Relaxed structures from a DFT study of these cases:
- a single Ag adatom on monolayer WSe2
- a 2-atom Ag cluster on monolayer WSe2
- a 3-atom Ag cluster on monolayer WSe2
- a 4-atom Ag cluster on monolayer WSe2
- a 5-atom Ag cluster on monolayer WSe2
- a 6-atom Ag cluster on monolayer WSe2

They can include metastable forms and reference structures, such as a clean host or a free molecule. Learned potentials proposed many of the starting structures, and made any amorphous part.

A slab (Ag6Se32W16), relaxed in PBEsol:
54
Lattice="13.0828 0 0 6.5414 11.33 0 0 0 21.6103" pbc="T T F"
Se 4.902 0.944 1.947
Se 8.179 0.945 1.945
Se 13.081 9.438 1.948
Se 1.629 0.944 1.958
Se 11.455 0.944 1.955
Se 3.269 3.784 1.957
Se 6.54 3.787 1.96
Se 9.816 3.784 1.955
Se 13.084 3.778 1.952
Se 4.911 6.613 1.97
Se 8.173 6.614 1.974
Se 11.444 6.605 1.959
Se 14.724 6.605 1.958
Se 6.544 9.435 1.976
Se 9.799 9.434 1.969
Se 16.362 9.435 1.962
W 0 0.002 3.639
W 3.269 0.009 3.625
W 6.541 0 3.621
W 9.813 0.009 3.62
W 4.898 2.828 3.622
W 8.185 2.828 3.62
W 11.452 2.835 3.626
W 14.716 2.836 3.628
W 3.274 5.667 3.641
W 6.54 5.669 3.646
W 9.812 5.665 3.639
W 13.084 5.661 3.628
W 4.909 8.493 3.648
W 11.454 8.492 3.626
W 14.711 8.493 3.624
W 8.17 8.492 3.657
Se 4.908 0.943 5.299
Se 8.176 0.944 5.296
Se 1.637 0.952 5.307
Se 11.444 0.951 5.305
Se 3.27 3.774 5.308
Se 6.541 3.759 5.284
Se 9.816 3.771 5.305
Se 13.083 3.777 5.304
Se 4.9 6.604 5.339
Se 8.181 6.597 5.338
Se 11.454 6.607 5.308
Se 14.716 6.609 5.309
Se 13.083 9.445 5.3
Se 16.338 9.45 5.287
Se 6.535 9.452 5.336
Se 9.827 9.45 5.296
Ag 6.313 4.523 7.812
Ag 16.901 8.816 7.803
Ag 9.077 8.936 7.807
Ag 6.444 9.012 8.2
Ag 7.801 6.667 8.327
Ag 5.119 6.704 8.731

A slab (Ag6Se32W16), relaxed in rev-vdW-DF2:
54
Lattice="13.2181 0 0 6.609 11.4472 0 0 0 21.8338" pbc="T T F"
Se 1.648 0.955 1.988
Se 4.955 0.954 1.981
Se 8.263 0.954 1.979
Se 11.571 0.954 1.987
Se 3.302 3.82 1.989
Se 6.608 3.824 1.987
Se 9.916 3.821 1.987
Se 13.219 3.815 1.984
Se 4.962 6.681 1.997
Se 8.257 6.681 1.999
Se 11.563 6.674 1.989
Se 14.873 6.675 1.989
Se 6.61 9.534 1.999
Se 9.906 9.535 1.993
Se 13.218 9.537 1.982
Se 16.53 9.535 1.989
W 0 0 3.674
W 3.304 0.006 3.663
W 6.609 0 3.663
W 9.914 0.005 3.662
W 4.952 2.859 3.663
W 8.266 2.859 3.66
W 11.569 2.864 3.667
W 14.867 2.864 3.669
W 3.307 5.725 3.675
W 6.608 5.726 3.68
W 9.913 5.724 3.675
W 13.218 5.72 3.667
W 4.959 8.583 3.682
W 8.258 8.582 3.685
W 11.571 8.582 3.665
W 14.866 8.583 3.664
Se 4.958 0.954 5.347
Se 8.261 0.954 5.345
Se 6.609 3.804 5.335
Se 9.925 9.546 5.341
Se 13.219 9.541 5.348
Se 16.513 9.544 5.338
Se 1.654 0.958 5.354
Se 11.564 0.958 5.352
Se 3.304 3.813 5.353
Se 9.915 3.812 5.352
Se 13.217 3.817 5.354
Se 4.952 6.673 5.376
Se 8.264 6.671 5.373
Se 11.57 6.677 5.354
Se 14.867 6.677 5.353
Se 6.606 9.546 5.37
Ag 6.476 4.545 8.036
Ag 17.085 9.019 8.041
Ag 9.204 9.087 8.048
Ag 6.536 9.16 8.395
Ag 7.922 6.769 8.488
Ag 5.183 6.788 8.736

A slab (Ag6Se32W16), relaxed in PBEsol:
54
Lattice="13.0828 0 0 6.5414 11.33 0 0 0 21.6103" pbc="T T F"
Se 8.177 0.945 1.947
Se 11.449 0.947 1.95
Se 16.352 9.44 1.949
Se 1.636 0.949 1.965
Se 4.902 0.941 1.961
Se 3.274 3.774 1.974
Se 6.542 3.782 1.961
Se 9.816 3.779 1.953
Se 13.091 3.778 1.958
Se 4.902 6.605 1.965
Se 8.169 6.609 1.967
Se 11.446 6.61 1.959
Se 14.722 6.601 1.957
Se 6.54 9.442 1.957
Se 9.808 9.448 1.966
Se 13.083 9.437 1.951
W 3.266 0.006 3.64
W 9.812 0 3.619
W 13.075 0.001 3.627
W 4.918 2.826 3.637
W 8.186 2.829 3.623
W 11.449 2.832 3.624
W 14.715 2.833 3.644
W 6.533 5.667 3.641
W 9.812 5.663 3.632
W 13.085 5.665 3.63
W 16.351 5.666 3.644
W 8.172 8.5 3.637
W 11.449 8.499 3.632
W 14.72 8.496 3.623
W 17.983 8.503 3.627
W 13.091 11.323 3.622
Se 1.617 0.948 5.316
Se 4.92 0.935 5.301
Se 8.184 0.94 5.298
Se 11.44 0.944 5.3
Se 3.279 3.771 5.337
Se 6.555 3.771 5.302
Se 9.817 3.773 5.302
Se 13.084 3.785 5.315
Se 4.892 6.622 5.318
Se 8.178 6.61 5.31
Se 11.447 6.61 5.305
Se 14.714 6.607 5.314
Se 6.534 9.445 5.304
Se 9.812 9.44 5.31
Se 13.089 9.439 5.301
Se 16.349 9.448 5.3
Ag 14.596 4.694 7.665
Ag 1.828 1.965 7.847
Ag 3.981 5.909 7.834
Ag 4.508 1.512 7.879
Ag 5.811 3.897 7.87
Ag 3.478 3.628 9.154

A slab (Ag6Se32W16), relaxed in rev-vdW-DF2:
54
Lattice="13.2181 0 0 6.609 11.4472 0 0 0 21.8338" pbc="T T F"
Se 1.653 0.959 1.992
Se 4.954 0.95 1.987
Se 8.263 0.953 1.977
Se 11.567 0.955 1.981
Se 3.307 3.814 2
Se 6.61 3.821 1.987
Se 9.918 3.819 1.983
Se 13.225 3.817 1.987
Se 4.953 6.674 1.992
Se 8.255 6.678 1.998
Se 11.565 6.678 1.992
Se 14.874 6.671 1.987
Se 6.609 9.539 1.988
Se 9.91 9.544 1.997
Se 13.218 9.534 1.982
Se 16.522 9.538 1.98
W 3.3 0.006 3.676
W 9.913 0 3.659
W 13.212 0.001 3.665
W 4.968 2.856 3.67
W 8.27 2.859 3.66
W 11.567 2.861 3.662
W 14.867 2.862 3.68
W 6.601 5.725 3.677
W 9.913 5.721 3.672
W 13.22 5.723 3.669
W 16.52 5.726 3.681
W 8.257 8.588 3.676
W 11.568 8.587 3.672
W 14.872 8.585 3.662
W 18.17 8.59 3.665
W 13.226 11.441 3.659
Se 4.97 0.947 5.343
Se 8.267 0.951 5.344
Se 11.56 0.954 5.348
Se 6.62 3.809 5.344
Se 9.917 3.811 5.35
Se 13.224 9.538 5.349
Se 16.519 9.544 5.348
Se 1.637 0.959 5.36
Se 3.312 3.81 5.379
Se 13.219 3.822 5.358
Se 4.943 6.688 5.362
Se 8.261 6.678 5.358
Se 11.566 6.678 5.353
Se 14.866 6.676 5.357
Se 6.602 9.542 5.353
Se 9.914 9.54 5.357
Ag 14.781 4.731 7.861
Ag 4.605 1.471 8.046
Ag 1.869 1.947 8.031
Ag 5.942 3.905 8.037
Ag 4.083 5.966 8.037
Ag 3.571 3.626 9.318
